Relaxed structures: Ti5Al2N3

One point defect at a time was put into Ti5Al2N3: Al-on-N antisite (site 1 of 2); Ti interstitial. The perfect cell has 40 atoms. Its lattice was held, and the atoms relaxed.

A neutral Al-on-N antisite (site 1 of 2) in Ti5Al2N3 (R-3m), 40-atom cell, relaxed in r2SCAN:
{"group": "R-3m", "cell": {"a": 5.955, "c": 48.196}, "sites": [["Al", "3b", 0, 0, 0.5], ["Al", "6c", 0, 0, 0.0932], ["Al", "18h", 0.0071, 0.5036, 0.9049], ["N", "6c", 0, 0, 0.3589], ["N", "9d", 0, 0.5, 0.5], ["N", "18h", 0.0007, 0.5004, 0.641], ["Ti", "3a", 0, 0, 0], ["Ti", "6c", 0, 0, 0.1904], ["Ti", "6c", 0, 0, 0.2845], ["Ti", "9e", 0, 0.5, 0], ["Ti", "18h", 0.0011, 0.5005, 0.2841], ["Ti", "18h", 0.0343, 0.5171, 0.8065]]}

A neutral Al-on-N antisite (site 1 of 2) in Ti5Al2N3 (R-3m), 40-atom cell, relaxed in PBEsol:
{"group": "R-3m", "cell": {"a": 5.932, "c": 47.838}, "sites": [["Al", "3b", 0, 0, 0.5], ["Al", "6c", 0, 0, 0.093], ["Al", "18h", 0.0061, 0.5031, 0.9049], ["N", "6c", 0, 0, 0.359], ["N", "9d", 0, 0.5, 0.5], ["N", "18h", 0.0007, 0.5004, 0.6409], ["Ti", "3a", 0, 0, 0], ["Ti", "6c", 0, 0, 0.1903], ["Ti", "6c", 0, 0, 0.2849], ["Ti", "9e", 0, 0.5, 0], ["Ti", "18h", 0.0011, 0.5005, 0.2845], ["Ti", "18h", 0.0356, 0.5178, 0.8065]]}

A neutral Ti interstitial in Ti5Al2N3 (R-3m), 40-atom cell, relaxed in r2SCAN:
41
Lattice="-2.9776 -5.1574 0 2.9776 -5.1574 0 0 3.4382 16.0655" pbc="T T T"
N 0.031 -8.572 1.227
N -1.45 -5.962 1.205
N 1.511 -5.997 1.2
N 0.05 -3.427 1.209
Ti 0.038 -1.692 2.288
Ti 1.533 -4.329 2.414
Ti -1.436 -4.212 2.424
Ti -0.005 -6.838 2.455
Al 0.016 -8.641 4.649
Al 0.042 -5.107 4.63
Al 0.789 -2.86 4.622
Ti -1.332 -1.768 4.62
Al 0.748 -0.529 4.611
Ti -0.003 -6.856 6.831
Ti 1.529 -4.333 6.864
Ti -1.443 -4.228 6.859
Ti 0.043 -1.704 6.961
N -2.947 -3.423 8.049
N -1.454 -5.975 8.075
N 0.046 -3.432 8.068
N -1.463 -0.854 8.079
Ti 0.034 -5.141 9.209
Ti -1.466 -2.566 9.218
Ti 1.532 -2.564 9.215
Ti 0.036 0.028 9.225
Al 0.034 -6.854 11.445
Al -1.454 -4.276 11.449
Al 1.523 -4.273 11.444
Al 0.034 -1.697 11.443
Ti 0.036 -5.129 13.663
Ti -1.454 -2.551 13.663
Ti 1.523 -2.55 13.665
Ti 0.034 0.028 13.662
N 0.034 -3.411 14.808
N -1.453 -0.835 14.809
N 1.523 -0.832 14.812
N 0.036 1.745 14.81
Ti -1.445 -4.276 16.044
Ti -2.94 -1.683 16.025
Ti -1.464 0.883 16.045
Ti 0.032 -1.694 16.062

A neutral Ti interstitial in Ti5Al2N3 (R-3m), 40-atom cell, relaxed in PBEsol:
41
Lattice="-2.9659 -5.1371 0 2.9659 -5.1371 0 0 3.4247 15.9459" pbc="T T T"
N 0.032 -8.539 1.226
N 1.502 -5.976 1.201
N -1.443 -5.939 1.207
N 0.051 -3.418 1.207
Ti 0.037 -1.687 2.257
Ti 0.004 -6.814 2.406
Ti 1.528 -4.305 2.376
Ti -1.431 -4.204 2.383
Al 0.021 -8.579 4.609
Al 0.033 -5.093 4.59
Al 0.77 -2.853 4.583
Ti -1.328 -1.735 4.59
Al 0.732 -0.515 4.572
Ti 0.004 -6.83 6.797
Ti 1.524 -4.312 6.819
Ti -1.437 -4.216 6.817
Ti 0.044 -1.7 6.913
N -1.446 -5.952 8.012
N -2.935 -3.411 7.988
N 0.048 -3.421 8.008
N -1.457 -0.853 8.016
Ti 0.035 -5.122 9.137
Ti -1.458 -2.559 9.143
Ti 1.526 -2.555 9.141
Ti 0.035 0.026 9.149
Al 0.035 -6.829 11.364
Al -1.448 -4.262 11.368
Al 1.518 -4.257 11.363
Al 0.035 -1.692 11.361
Ti 0.036 -5.111 13.578
Ti -1.448 -2.542 13.579
Ti 1.518 -2.542 13.58
Ti 0.035 0.026 13.578
N 0.035 -3.399 14.693
N -1.447 -0.833 14.693
N 1.517 -0.829 14.695
N 0.037 1.736 14.692
Ti -1.439 -4.259 15.927
Ti -2.929 -1.678 15.912
Ti 0.033 -1.688 15.938
Ti -1.456 0.878 15.927
